Relaxed structures from a DFT study of these cases:
- pentakis(dimethylamido)tantalum adsorbed on amorphous Al2O3 with 7.2 OH per nm²
- the reaction O-H* + Ta(NMe2)5 → O-Ta(NMe2)4* + HNMe2 (Ta(NMe2)5 = pentakis(dimethylamido)tantalum) on amorphous Al2O3 with 7.2 OH per nm²
- the reaction Ta(NMe2)5 → Ta(NMe2)4* + NMe2* (Ta(NMe2)5 = pentakis(dimethylamido)tantalum) on amorphous Al2O3 with 7.2 OH per nm²

They can include metastable forms and reference structures, such as a clean host or a free molecule. Learned potentials proposed many of the starting structures, and made any amorphous part.

A slab (Al36C10H44N5O61Ta), relaxed in r2SCAN+rVV10 with the first 52 atoms held:
157
Lattice="10.3634 0 0 -0.0736 10.699 0 0 0 35" pbc="T T F"
H 0.559 4.656 6
H 9.607 0.713 6.198
H 5.632 10.403 6.731
O 0.467 5.129 6.828
O 9.748 10.666 6.761
H 9.216 6.821 7.071
O 5.081 10.394 7.52
H 5.85 3.325 7.611
H 1.074 0.032 7.696
O 8.667 6.339 7.703
O 9.895 2.857 7.856
O 7.309 9.059 7.923
O 7.394 1.112 8.008
O 5.21 2.731 8.013
O 2.407 3.369 8.13
Al 9.449 4.684 8.081
Al 1.776 5.05 8.104
O 2.843 6.349 8.106
Al 8.641 10.293 8.097
O 1.708 0.529 8.281
Al 1.059 2.227 8.485
Al 5.694 1.061 8.626
O 7.882 4.029 8.639
O 9.609 8.793 8.656
Al 8.473 2.212 8.85
Al 5.698 9.097 8.78
Al 8.071 7.672 8.858
O 3.776 9.044 9.201
Al 3.864 3.176 9.336
O 0.419 4.942 9.326
O 9.387 0.712 9.424
Al 3.141 7.388 9.432
O 4.031 1.361 9.509
O 6.329 7.542 9.528
Al 2.936 10.63 9.5
O 5.972 10.427 9.972
Al 6.879 4.149 10.114
O 0.801 2.328 10.245
O 5.134 4.168 10.174
Al 10.305 8.272 10.16
O 1.593 7.613 10.329
O 9.011 7.104 10.36
O 7.605 2.534 10.503
O 2.728 4.054 10.619
Al 0.226 0.58 10.739
O 4.096 6.629 10.674
Al 0.954 4.024 10.782
O 1.936 10.629 10.955
O 7.274 5.504 11.122
Al 5.875 6.843 11.183
O 9.971 9.604 11.252
Al 4.009 4.947 11.604
Al 5.897 10.128 11.645
Al 8.88 5.94 11.69
O 10.026 4.585 11.89
Al 8.028 1.828 12.082
Al 2.005 7.267 12.083
O 9.711 1.244 12.237
O 6.396 8.458 12.2
O 4.398 10.519 12.509
O 6.861 0.605 12.572
O 2.486 5.644 12.565
O 5.245 5.971 12.617
O 0.297 7.44 12.681
Al 2.562 10.388 12.697
O 4.55 3.565 12.782
Al 10.101 9.133 12.89
O 2.754 8.53 13.074
O 7.702 3.165 13.169
O 2.382 1.373 13.399
O 8.616 5.93 13.509
O 0.874 10.222 13.558
Al 0.399 1.206 13.747
Al 6.068 3.326 13.784
Al 9.623 4.32 13.751
Al 3.542 2.576 13.853
O 0.41 2.974 13.887
Al 7.092 8.507 13.885
Al 5.37 0.235 14.037
O 8.845 8.622 13.969
H 1.276 3.283 14.279
Al 2.275 5.347 14.307
Al 5.171 6.118 14.321
Al 10.006 7.031 14.444
O 5.117 1.914 14.519
O 0.55 5.485 14.504
O 2.667 3.736 14.821
O 6.512 7.143 14.817
O 6.676 10.021 14.754
O 6.101 4.704 14.923
O 3.533 6.523 14.861
Al 2.922 8.298 14.933
O 3.962 9.945 14.939
O 9.545 1.078 15.142
Al 7.69 5.629 15.104
O 1.07 7.997 15.219
O 8.727 4.138 15.371
Al 8.147 0.057 15.621
O 8.889 6.771 15.937
H 4.062 9.931 15.909
H 1.361 3.214 16.1
O 7.512 1.638 16.22
Al 9.185 2.635 16.238
H 0.996 8.063 16.18
H 8.573 7.626 16.296
H 1.822 0.723 16.687
H 6.727 1.813 16.741
O 0.605 2.973 16.665
O 3.214 8.43 16.703
O 8.4 9.494 16.775
H 0.491 10.202 16.797
H 0.442 5.355 16.947
H 4.367 3.278 17.064
H 3.511 7.636 17.147
C 1.344 0.022 17.374
H 1.912 6.207 17.453
H 9.059 9.647 17.454
H 4.194 1.011 17.712
H 3.298 4.512 17.732
H 2.011 9.97 17.663
C 0.956 5.779 17.805
H 8.964 5.02 17.901
C 3.847 3.606 17.977
H 7.368 4.248 17.976
N 9.015 2.915 18.205
H 0.361 6.631 18.176
C 8.39 4.239 18.391
N 0.792 0.715 18.527
N 2.96 2.563 18.47
H 8.476 0.931 18.727
C 3.755 1.364 18.661
Ta 0.954 2.754 18.727
H 4.618 3.851 18.724
H 7.137 2.089 18.79
N 1.176 4.798 18.841
C 8.212 1.957 18.977
H 3.169 0.551 19.08
H 9.913 9.722 19.087
H 4.594 1.573 19.342
H 8.296 4.493 19.452
C 0.272 10.446 19.503
H 2.79 5.916 19.623
H 1.111 9.837 19.877
C 1.851 5.442 19.953
H 8.359 2.095 20.054
H 10.227 0.236 20.348
H 1.233 6.243 20.387
N 0.698 2.659 20.716
H 2.096 4.724 20.735
H 9.596 4.145 20.896
H 2.249 1.258 20.977
C 10.147 3.441 21.517
C 1.576 1.878 21.568
H 9.426 2.806 22.053
H 1.007 1.221 22.24
H 2.19 2.538 22.2
H 0.328 4.02 22.277

A slab (Al36C10H44N5O61Ta), relaxed in r2SCAN+rVV10 with the first 52 atoms held:
157
Lattice="10.3634 0 0 -0.0736 10.699 0 0 0 35" pbc="T T F"
H 0.559 4.656 6
H 9.607 0.713 6.198
H 5.632 10.403 6.731
O 0.467 5.129 6.828
O 9.748 10.666 6.761
H 9.216 6.821 7.071
O 5.081 10.394 7.52
H 5.85 3.325 7.611
H 1.074 0.032 7.696
O 8.667 6.339 7.703
O 9.895 2.857 7.856
O 7.309 9.059 7.923
O 7.394 1.112 8.008
O 5.21 2.731 8.013
O 2.407 3.369 8.13
Al 9.449 4.684 8.081
Al 1.776 5.05 8.104
O 2.843 6.349 8.106
Al 8.641 10.293 8.097
O 1.708 0.529 8.281
Al 1.059 2.227 8.485
Al 5.694 1.061 8.626
O 7.882 4.029 8.639
O 9.609 8.793 8.656
Al 8.473 2.212 8.85
Al 5.698 9.097 8.78
Al 8.071 7.672 8.858
O 3.776 9.044 9.201
Al 3.864 3.176 9.336
O 0.419 4.942 9.326
O 9.387 0.712 9.424
Al 3.141 7.388 9.432
O 4.031 1.361 9.509
O 6.329 7.542 9.528
Al 2.936 10.63 9.5
O 5.972 10.427 9.972
Al 6.879 4.149 10.114
O 0.801 2.328 10.245
O 5.134 4.168 10.174
Al 10.305 8.272 10.16
O 1.593 7.613 10.329
O 9.011 7.104 10.36
O 7.605 2.534 10.503
O 2.728 4.054 10.619
Al 0.226 0.58 10.739
O 4.096 6.629 10.674
Al 0.954 4.024 10.782
O 1.936 10.629 10.955
O 7.274 5.504 11.122
Al 5.875 6.843 11.183
O 9.971 9.604 11.252
Al 4.009 4.947 11.604
Al 5.886 10.123 11.643
Al 8.885 5.927 11.697
O 10.052 4.546 11.947
Al 8.02 1.816 12.088
Al 2 7.273 12.085
O 9.747 1.313 12.228
O 6.376 8.453 12.19
O 4.387 10.536 12.508
O 6.891 0.555 12.571
O 2.473 5.649 12.563
O 5.239 5.966 12.61
O 0.295 7.447 12.69
Al 2.549 10.403 12.691
O 4.512 3.566 12.771
Al 10.09 9.137 12.895
O 2.75 8.541 13.066
O 7.636 3.12 13.177
O 2.305 1.424 13.33
O 8.619 5.94 13.499
O 0.882 10.213 13.559
Al 0.397 1.2 13.742
Al 3.49 2.589 13.839
Al 6.015 3.33 13.781
Al 9.668 4.362 13.804
Al 7.075 8.517 13.871
Al 5.342 0.238 14.046
O 8.827 8.623 13.963
O 0.297 2.917 14.342
Al 2.266 5.351 14.309
Al 5.144 6.131 14.313
O 5.069 1.912 14.5
O 0.545 5.503 14.526
Al 9.983 7.047 14.461
H 1.237 3.253 14.665
O 2.621 3.737 14.802
O 3.509 6.551 14.848
O 6.494 7.151 14.788
O 6.618 10.001 14.78
O 6.058 4.715 14.904
Al 2.879 8.33 14.915
O 3.87 9.989 14.93
O 9.414 0.933 14.98
Al 7.646 5.645 15.088
O 8.648 4.157 15.327
O 1.058 7.97 15.26
Al 8.024 10.676 15.682
Al 9.149 2.547 15.888
O 8.858 6.763 15.929
H 3.942 10.103 15.891
H 1.029 7.875 16.23
H 8.557 7.616 16.314
O 7.592 1.593 16.364
H 1.914 0.675 16.66
O 3.234 8.35 16.701
H 1.075 9.772 16.663
O 8.393 9.4 16.792
H 3.512 7.445 16.91
H 6.982 1.783 17.079
O 10.063 2.651 17.334
H 5.334 5.843 17.335
C 1.283 10.64 17.281
H 5.666 10.56 17.307
H 0.427 5.925 17.419
H 5.616 7.606 17.397
H 0.412 0.45 17.51
H 9.052 9.541 17.476
H 0.112 3.48 17.577
H 4.127 0.53 17.689
H 2.171 5.731 17.741
C 5.403 6.724 18.004
C 5.052 0.147 18.126
C 1.219 6.043 18.176
H 9.581 7.664 18.343
N 1.981 10.297 18.491
H 5.533 0.983 18.667
H 6.278 6.545 18.65
N 1.297 7.409 18.664
N 4.196 6.897 18.782
H 2.525 1.633 18.863
H 6.751 9.111 18.938
H 0.98 5.331 18.987
Ta 2.991 8.595 18.988
N 4.719 9.724 18.988
H 3.997 4.808 19.098
C -0.018 7.834 19.113
C 2.08 0.759 19.365
H -0.002 8.892 19.386
H 1.06 1.053 19.65
C 4.019 5.756 19.658
C 5.946 9.331 19.655
H 10.006 7.269 19.997
H 3.088 5.827 20.218
H 2.65 0.562 20.27
H 5.779 8.446 20.27
H 6.313 10.137 20.309
H 4.844 5.682 20.385
N 2.811 8.615 20.981
H 1.463 7.002 21.115
H 4.149 10.195 21.356
C 1.98 7.71 21.758
C 3.517 9.497 21.897
H 1.229 8.264 22.339
H 2.59 7.143 22.476
H 2.806 10.07 22.509
H 4.145 8.92 22.591

A slab (Al36C10H44N5O61Ta), relaxed in r2SCAN+rVV10 with the first 52 atoms held:
157
Lattice="10.3634 0 0 -0.0736 10.699 0 0 0 35" pbc="T T F"
H 0.559 4.656 6
H 9.607 0.713 6.198
H 5.632 10.403 6.731
O 0.467 5.129 6.828
O 9.748 10.666 6.761
H 9.216 6.821 7.071
O 5.081 10.394 7.52
H 5.85 3.325 7.611
H 1.074 0.032 7.696
O 8.667 6.339 7.703
O 9.895 2.857 7.856
O 7.309 9.059 7.923
O 7.394 1.112 8.008
O 5.21 2.731 8.013
O 2.407 3.369 8.13
Al 9.449 4.684 8.081
Al 1.776 5.05 8.104
O 2.843 6.349 8.106
Al 8.641 10.293 8.097
O 1.708 0.529 8.281
Al 1.059 2.227 8.485
Al 5.694 1.061 8.626
O 7.882 4.029 8.639
O 9.609 8.793 8.656
Al 8.473 2.212 8.85
Al 5.698 9.097 8.78
Al 8.071 7.672 8.858
O 3.776 9.044 9.201
Al 3.864 3.176 9.336
O 0.419 4.942 9.326
O 9.387 0.712 9.424
Al 3.141 7.388 9.432
O 4.031 1.361 9.509
O 6.329 7.542 9.528
Al 2.936 10.63 9.5
O 5.972 10.427 9.972
Al 6.879 4.149 10.114
O 0.801 2.328 10.245
O 5.134 4.168 10.174
Al 10.305 8.272 10.16
O 1.593 7.613 10.329
O 9.011 7.104 10.36
O 7.605 2.534 10.503
O 2.728 4.054 10.619
Al 0.226 0.58 10.739
O 4.096 6.629 10.674
Al 0.954 4.024 10.782
O 1.936 10.629 10.955
O 7.274 5.504 11.122
Al 5.875 6.843 11.183
O 9.971 9.604 11.252
Al 4.009 4.947 11.604
Al 5.875 10.119 11.642
Al 8.891 5.931 11.702
O 10.064 4.554 11.952
Al 8.004 1.808 12.089
Al 1.996 7.28 12.082
O 9.727 1.309 12.208
O 6.365 8.454 12.2
O 4.383 10.551 12.508
O 6.879 0.541 12.584
O 2.475 5.653 12.565
O 5.238 5.97 12.615
O 0.288 7.437 12.676
Al 2.548 10.397 12.687
O 4.492 3.595 12.801
Al 10.103 9.138 12.901
O 2.751 8.536 13.07
O 7.598 3.106 13.174
O 2.299 1.44 13.293
O 8.626 5.938 13.505
O 0.89 10.239 13.531
Al 0.383 1.226 13.718
Al 3.512 2.54 13.793
Al 6.009 3.351 13.802
Al 9.699 4.353 13.816
Al 7.079 8.529 13.879
Al 5.372 0.233 14.048
O 8.827 8.618 13.959
Al 2.258 5.4 14.3
Al 5.145 6.161 14.317
O 0.207 2.89 14.355
O 5.07 1.914 14.497
Al 9.961 7.051 14.462
O 0.555 5.517 14.552
H 1.625 3.337 14.82
O 2.579 3.714 14.775
O 6.5 7.161 14.798
O 6.645 10.011 14.813
O 6.034 4.733 14.924
O 3.504 6.553 14.865
Al 2.866 8.34 14.946
O 3.912 9.98 14.917
O 9.44 0.848 14.976
Al 7.647 5.643 15.091
O 1.002 8.045 15.187
O 8.624 4.155 15.319
Al 8.064 10.638 15.727
Al 9.221 2.524 15.752
O 8.864 6.745 15.94
H 3.937 10.065 15.887
H 0.869 8.303 16.11
H 2.702 1.545 16.352
O 7.711 1.572 16.432
H 8.585 7.591 16.356
O 3.07 8.55 16.699
O 8.474 9.342 16.803
H 1.156 0.859 16.903
H 1.979 5.716 17.042
H 0.144 3.78 17.107
C 2.177 1.083 17.212
H 7.167 1.828 17.178
O 10.184 2.868 17.191
H 3.041 7.789 17.279
H 2.678 0.124 17.411
H 2.723 4.13 17.368
H 8.934 9.524 17.625
C 2.324 5.027 17.839
H 4.215 2.484 18.012
H 8.617 4.55 17.96
H 3.157 5.549 18.347
N 2.204 1.936 18.372
H 0.276 6.571 18.42
N 1.244 4.71 18.745
C 3.57 2.096 18.821
H 7.26 3.731 18.769
H 0.183 9.681 18.791
C 8.185 4.317 18.932
H 4.007 1.134 19.139
C 0.689 5.955 19.24
H 8.281 10.491 19.151
Ta 0.588 2.793 19.321
H 7.859 5.265 19.389
H 1.509 10.574 19.55
N 10.117 0.912 19.552
H 8.102 1.489 19.603
C 0.44 10.378 19.612
H 3.635 2.792 19.657
H 1.46 6.571 19.734
C 8.72 0.613 19.789
N 9.124 3.627 19.782
H 10.258 5.766 19.96
H 0.242 9.828 20.545
H 8.542 0.281 20.826
H 2.412 4.716 20.868
N 1.409 2.89 21.142
H 7.58 3.099 21.141
C 8.585 3.552 21.127
C 2.243 3.97 21.641
H 8.484 4.555 21.571
H 9.225 2.957 21.777
H 0.607 1.083 21.862
H 3.217 3.587 21.98
C 1.286 1.873 22.174
H 2.264 1.425 22.404
H 1.775 4.46 22.507
H 0.907 2.31 23.109

A slab (Al36C10H44N5O61Ta), relaxed in r2SCAN+rVV10 with the first 52 atoms held:
157
Lattice="10.3634 0 0 -0.0736 10.699 0 0 0 35" pbc="T T F"
H 0.559 4.656 6
H 9.607 0.713 6.198
H 5.632 10.403 6.731
O 0.467 5.129 6.828
O 9.748 10.666 6.761
H 9.216 6.821 7.071
O 5.081 10.394 7.52
H 5.85 3.325 7.611
H 1.074 0.032 7.696
O 8.667 6.339 7.703
O 9.895 2.857 7.856
O 7.309 9.059 7.923
O 7.394 1.112 8.008
O 5.21 2.731 8.013
O 2.407 3.369 8.13
Al 9.449 4.684 8.081
Al 1.776 5.05 8.104
O 2.843 6.349 8.106
Al 8.641 10.293 8.097
O 1.708 0.529 8.281
Al 1.059 2.227 8.485
Al 5.694 1.061 8.626
O 7.882 4.029 8.639
O 9.609 8.793 8.656
Al 8.473 2.212 8.85
Al 5.698 9.097 8.78
Al 8.071 7.672 8.858
O 3.776 9.044 9.201
Al 3.864 3.176 9.336
O 0.419 4.942 9.326
O 9.387 0.712 9.424
Al 3.141 7.388 9.432
O 4.031 1.361 9.509
O 6.329 7.542 9.528
Al 2.936 10.63 9.5
O 5.972 10.427 9.972
Al 6.879 4.149 10.114
O 0.801 2.328 10.245
O 5.134 4.168 10.174
Al 10.305 8.272 10.16
O 1.593 7.613 10.329
O 9.011 7.104 10.36
O 7.605 2.534 10.503
O 2.728 4.054 10.619
Al 0.226 0.58 10.739
O 4.096 6.629 10.674
Al 0.954 4.024 10.782
O 1.936 10.629 10.955
O 7.274 5.504 11.122
Al 5.875 6.843 11.183
O 9.971 9.604 11.252
Al 4.009 4.947 11.604
Al 5.902 10.126 11.643
Al 8.884 5.939 11.693
O 10.03 4.58 11.899
Al 8.031 1.83 12.082
Al 1.999 7.264 12.081
O 9.717 1.253 12.236
O 6.391 8.453 12.197
O 4.399 10.516 12.501
O 6.867 0.603 12.571
O 2.488 5.646 12.572
O 5.241 5.973 12.622
O 0.287 7.428 12.673
Al 2.563 10.388 12.693
O 4.553 3.564 12.774
Al 10.101 9.126 12.89
O 2.746 8.529 13.066
O 7.707 3.166 13.173
O 2.38 1.378 13.392
O 8.611 5.917 13.517
O 0.876 10.221 13.549
Al 0.407 1.204 13.742
Al 3.541 2.581 13.845
Al 6.068 3.324 13.779
Al 9.623 4.314 13.766
O 0.407 2.969 13.926
Al 7.083 8.496 13.88
Al 5.365 0.233 14.029
O 8.835 8.613 13.959
H 1.275 3.285 14.31
Al 2.27 5.355 14.313
Al 5.159 6.119 14.327
Al 9.99 7.024 14.444
O 5.116 1.912 14.509
O 0.546 5.486 14.517
O 6.661 10.008 14.745
O 2.678 3.746 14.817
O 6.507 7.136 14.82
O 6.091 4.698 14.926
O 3.523 6.545 14.877
Al 2.891 8.315 14.924
O 3.947 9.95 14.923
O 9.552 1.048 15.135
Al 7.682 5.615 15.112
O 1.036 8.016 15.194
O 8.731 4.126 15.394
Al 8.139 0.038 15.599
O 8.871 6.764 15.944
H 4.007 9.961 15.896
H 1.371 3.146 16.15
O 7.506 1.63 16.174
Al 9.206 2.606 16.234
H 0.968 8.132 16.152
H 8.551 7.626 16.288
H 6.691 1.834 16.634
O 0.619 2.89 16.709
O 3.092 8.52 16.703
O 8.4 9.473 16.749
H 4.204 2.969 16.855
H 0.319 0.416 17.09
H 1.811 5.419 17.17
H 3.384 7.752 17.195
H 3.155 1.617 17.325
H 0.332 6.382 17.288
H 9.102 9.617 17.386
H 1.75 10.26 17.447
C 3.735 2.459 17.707
C 0.929 0.017 17.897
H 4.105 5.044 17.942
C 1.164 5.96 17.862
H 8.609 4.813 17.95
H 7.163 3.777 18.054
N 9.028 2.751 18.219
H 4.544 2.058 18.342
H 1.738 6.793 18.294
C 8.182 3.94 18.442
H 0.323 9.871 18.382
N 2.896 3.379 18.458
H 7.366 1.467 18.627
Ta 0.926 3.058 18.818
C 3.698 4.529 18.829
H 8.958 0.731 18.867
N 1.272 1.028 18.865
N 0.654 5.081 18.898
C 8.393 1.657 18.966
H 3.047 0.003 19.35
H 4.56 4.214 19.436
H 3.118 5.245 19.407
H 9.478 6.451 19.358
H 8.085 4.158 19.512
C 2.167 0.437 19.846
C 10.276 5.879 19.853
H 8.33 1.907 20.029
H 0.567 6.615 20.345
H 1.608 10.317 20.397
H 2.511 1.183 20.561
H 9.823 5.252 20.618
N 0.745 2.998 20.829
H 10.111 1.156 20.999
H 1.91 4.724 21.158
C 0.105 1.969 21.626
C 1.446 3.913 21.714
H 9.619 2.374 22.196
H 2.235 3.38 22.264
H 0.809 1.549 22.358
H 0.77 4.351 22.463

A slab (Al36C10H44N5O61Ta), relaxed in r2SCAN+rVV10 with the first 52 atoms held:
157
Lattice="10.3634 0 0 -0.0736 10.699 0 0 0 35" pbc="T T F"
H 0.559 4.656 6
H 9.607 0.713 6.198
H 5.632 10.403 6.731
O 0.467 5.129 6.828
O 9.748 10.666 6.761
H 9.216 6.821 7.071
O 5.081 10.394 7.52
H 5.85 3.325 7.611
H 1.074 0.032 7.696
O 8.667 6.339 7.703
O 9.895 2.857 7.856
O 7.309 9.059 7.923
O 7.394 1.112 8.008
O 5.21 2.731 8.013
O 2.407 3.369 8.13
Al 9.449 4.684 8.081
Al 1.776 5.05 8.104
O 2.843 6.349 8.106
Al 8.641 10.293 8.097
O 1.708 0.529 8.281
Al 1.059 2.227 8.485
Al 5.694 1.061 8.626
O 7.882 4.029 8.639
O 9.609 8.793 8.656
Al 8.473 2.212 8.85
Al 5.698 9.097 8.78
Al 8.071 7.672 8.858
O 3.776 9.044 9.201
Al 3.864 3.176 9.336
O 0.419 4.942 9.326
O 9.387 0.712 9.424
Al 3.141 7.388 9.432
O 4.031 1.361 9.509
O 6.329 7.542 9.528
Al 2.936 10.63 9.5
O 5.972 10.427 9.972
Al 6.879 4.149 10.114
O 0.801 2.328 10.245
O 5.134 4.168 10.174
Al 10.305 8.272 10.16
O 1.593 7.613 10.329
O 9.011 7.104 10.36
O 7.605 2.534 10.503
O 2.728 4.054 10.619
Al 0.226 0.58 10.739
O 4.096 6.629 10.674
Al 0.954 4.024 10.782
O 1.936 10.629 10.955
O 7.274 5.504 11.122
Al 5.875 6.843 11.183
O 9.971 9.604 11.252
Al 4.009 4.947 11.604
Al 5.882 10.12 11.642
Al 8.893 5.934 11.702
O 10.052 4.548 11.948
Al 8.015 1.814 12.087
Al 1.987 7.27 12.081
O 9.74 1.321 12.213
O 6.373 8.451 12.2
O 4.387 10.535 12.507
O 6.884 0.551 12.579
O 2.475 5.652 12.561
O 5.233 5.973 12.62
O 0.265 7.415 12.659
Al 2.55 10.397 12.685
O 4.526 3.56 12.753
Al 10.097 9.119 12.898
O 2.721 8.541 13.064
O 7.642 3.122 13.18
O 2.321 1.414 13.34
O 8.609 5.918 13.515
O 0.868 10.23 13.542
Al 0.391 1.211 13.719
Al 3.507 2.583 13.821
Al 6.017 3.334 13.774
Al 9.665 4.348 13.807
Al 7.07 8.51 13.882
Al 5.373 0.232 14.042
O 8.821 8.602 13.961
O 0.324 2.926 14.293
Al 2.265 5.356 14.3
Al 5.129 6.145 14.322
O 5.085 1.909 14.488
O 0.546 5.505 14.536
Al 9.956 7.03 14.458
H 1.248 3.254 14.623
O 2.658 3.753 14.781
O 6.489 7.148 14.814
O 6.655 10.001 14.801
O 6.045 4.716 14.906
O 3.488 6.573 14.868
Al 2.848 8.331 14.937
O 3.963 9.917 14.916
O 9.397 0.956 14.951
Al 7.637 5.624 15.098
O 0.98 8.04 15.174
O 8.644 4.124 15.347
Al 8.06 10.663 15.696
Al 9.1 2.508 15.921
O 8.857 6.723 15.947
H 4.04 9.936 15.887
H 0.795 8.411 16.046
H 8.587 7.574 16.351
O 7.627 1.518 16.492
H 3.22 0.919 16.741
O 3.012 8.592 16.707
H 3.573 2.659 16.804
O 8.595 9.386 16.759
H 4.593 5.702 17.043
H 1.944 2.046 17.178
H 7.083 1.619 17.322
C 3.019 1.855 17.283
O 10.141 2.593 17.294
H 3.001 7.818 17.272
H 2.478 4.766 17.374
H 4.998 0.213 17.548
H 0.171 3.448 17.475
H 8.987 9.624 17.601
H 6.467 10.112 17.892
H 5.947 5.386 18.144
C 4.873 5.551 18.094
C 5.726 0.006 18.328
C 2.718 4.677 18.446
H 8.031 3.166 18.525
H 4.642 6.489 18.623
N 3.394 1.734 18.681
N 4.137 4.434 18.657
H 8.004 4.924 18.741
H 2.75 10.394 18.72
N 6.237 1.253 18.91
H 2.113 3.872 18.861
H 2.421 5.62 18.93
H 8.262 0.612 19.084
H 5.167 10.066 19.077
H 1.583 0.838 19.25
C 2.662 0.626 19.28
C 7.887 3.955 19.256
Ta 4.908 2.767 19.523
C 7.411 0.908 19.716
N 6.607 3.853 19.915
H 8.721 3.888 19.973
H 2.965 0.472 20.316
H 7.733 1.744 20.33
H 7.188 0.06 20.38
H 6.58 5.924 20.376
C 6.469 4.945 20.866
H 2.287 3.107 21.004
N 4.276 2.544 21.375
H 5.495 4.926 21.357
H 7.247 4.884 21.642
C 2.94 2.858 21.841
H 6.161 1.948 22.088
H 2.5 2.004 22.374
C 5.156 2.15 22.459
H 2.954 3.71 22.535
H 4.783 1.246 22.957
H 5.226 2.943 23.216

A slab (Al36C8H37N4O61Ta), relaxed in r2SCAN+rVV10 with the first 52 atoms held:
147
Lattice="10.3634 0 0 -0.0736 10.699 0 0 0 35" pbc="T T F"
H 0.559 4.656 6
H 9.607 0.713 6.198
H 5.632 10.403 6.731
O 0.467 5.129 6.828
O 9.748 10.666 6.761
H 9.216 6.821 7.071
O 5.081 10.394 7.52
H 5.85 3.325 7.611
H 1.074 0.032 7.696
O 8.667 6.339 7.703
O 9.895 2.857 7.856
O 7.309 9.059 7.923
O 7.394 1.112 8.008
O 5.21 2.731 8.013
O 2.407 3.369 8.13
Al 9.449 4.684 8.081
Al 1.776 5.05 8.104
O 2.843 6.349 8.106
Al 8.641 10.293 8.097
O 1.708 0.529 8.281
Al 1.059 2.227 8.485
Al 5.694 1.061 8.626
O 7.882 4.029 8.639
O 9.609 8.793 8.656
Al 8.473 2.212 8.85
Al 5.698 9.097 8.78
Al 8.071 7.672 8.858
O 3.776 9.044 9.201
Al 3.864 3.176 9.336
O 0.419 4.942 9.326
O 9.387 0.712 9.424
Al 3.141 7.388 9.432
O 4.031 1.361 9.509
O 6.329 7.542 9.528
Al 2.936 10.63 9.5
O 5.972 10.427 9.972
Al 6.879 4.149 10.114
O 0.801 2.328 10.245
O 5.134 4.168 10.174
Al 10.305 8.272 10.16
O 1.593 7.613 10.329
O 9.011 7.104 10.36
O 7.605 2.534 10.503
O 2.728 4.054 10.619
Al 0.226 0.58 10.739
O 4.096 6.629 10.674
Al 0.954 4.024 10.782
O 1.936 10.629 10.955
O 7.274 5.504 11.122
Al 5.875 6.843 11.183
O 9.971 9.604 11.252
Al 4.009 4.947 11.604
Al 5.874 10.118 11.641
Al 8.892 5.928 11.706
O 10.072 4.557 11.962
Al 8.001 1.813 12.093
Al 1.993 7.281 12.082
O 9.727 1.319 12.2
O 6.365 8.45 12.193
O 4.377 10.546 12.502
O 6.87 0.545 12.586
O 2.474 5.652 12.561
O 5.238 5.972 12.615
O 0.29 7.447 12.681
Al 2.543 10.4 12.686
O 4.485 3.606 12.818
Al 10.098 9.147 12.903
O 2.752 8.532 13.071
O 7.59 3.109 13.176
O 2.292 1.448 13.289
O 8.633 5.945 13.512
O 0.889 10.246 13.53
Al 0.372 1.234 13.716
Al 3.5 2.547 13.8
Al 6.006 3.337 13.82
Al 9.718 4.366 13.838
Al 7.075 8.513 13.869
Al 5.363 0.229 14.038
O 8.823 8.621 13.96
Al 2.262 5.393 14.292
Al 5.149 6.145 14.317
O 0.216 2.894 14.383
O 5.047 1.905 14.498
Al 9.966 7.066 14.465
O 0.567 5.537 14.556
O 2.579 3.715 14.807
O 6.5 7.15 14.799
O 6.616 9.978 14.795
O 9.4 0.852 14.918
H 1.62 3.343 14.857
O 6.039 4.725 14.936
O 3.507 6.537 14.871
Al 2.872 8.33 14.939
O 3.904 9.97 14.914
Al 7.655 5.646 15.097
O 1.011 8.062 15.197
O 8.641 4.172 15.334
Al 9.197 2.519 15.745
Al 8.022 10.665 15.68
O 8.866 6.771 15.947
H 3.972 10.033 15.881
H 0.882 8.293 16.126
O 7.556 1.612 16.242
H 2.4 1.436 16.275
H 8.589 7.609 16.37
O 3.107 8.497 16.702
H 1.134 0.358 16.888
O 8.487 9.478 16.853
H 7.023 1.873 16.996
C 2.092 0.823 17.142
H 3.201 7.702 17.227
H 2.816 0.008 17.263
O 9.993 2.536 17.273
H 9.02 9.826 17.582
H 3.637 2.801 17.738
H 8.129 3.857 17.849
N 2.006 1.619 18.346
C 3.28 2.237 18.615
H 6.778 3.205 18.827
H 4.059 1.491 18.852
C 7.774 3.687 18.863
Ta 0.108 1.982 19.004
H 0.084 8.755 19.07
H 1.424 9.918 19.137
H 7.606 4.671 19.33
N 9.943 0.069 19.384
H 3.204 2.93 19.451
H 8.223 9.445 19.546
N 8.723 2.902 19.617
C 0.453 9.67 19.558
H 7.904 0.463 19.743
C 8.576 10.399 19.959
H 0.155 4.768 20.379
N 0.956 2.852 20.612
H 0.587 9.427 20.622
H 1.839 4.744 20.938
C 8.319 2.885 21.01
C 0.865 4.235 21.013
H 8.645 10.277 21.049
H 7.328 2.419 21.127
H 1.912 1.059 21.154
H 8.241 3.901 21.425
C 1.801 2.087 21.506
H 9.028 2.321 21.617
H 2.81 2.516 21.596
H 0.533 4.329 22.057
H 1.373 2.058 22.519
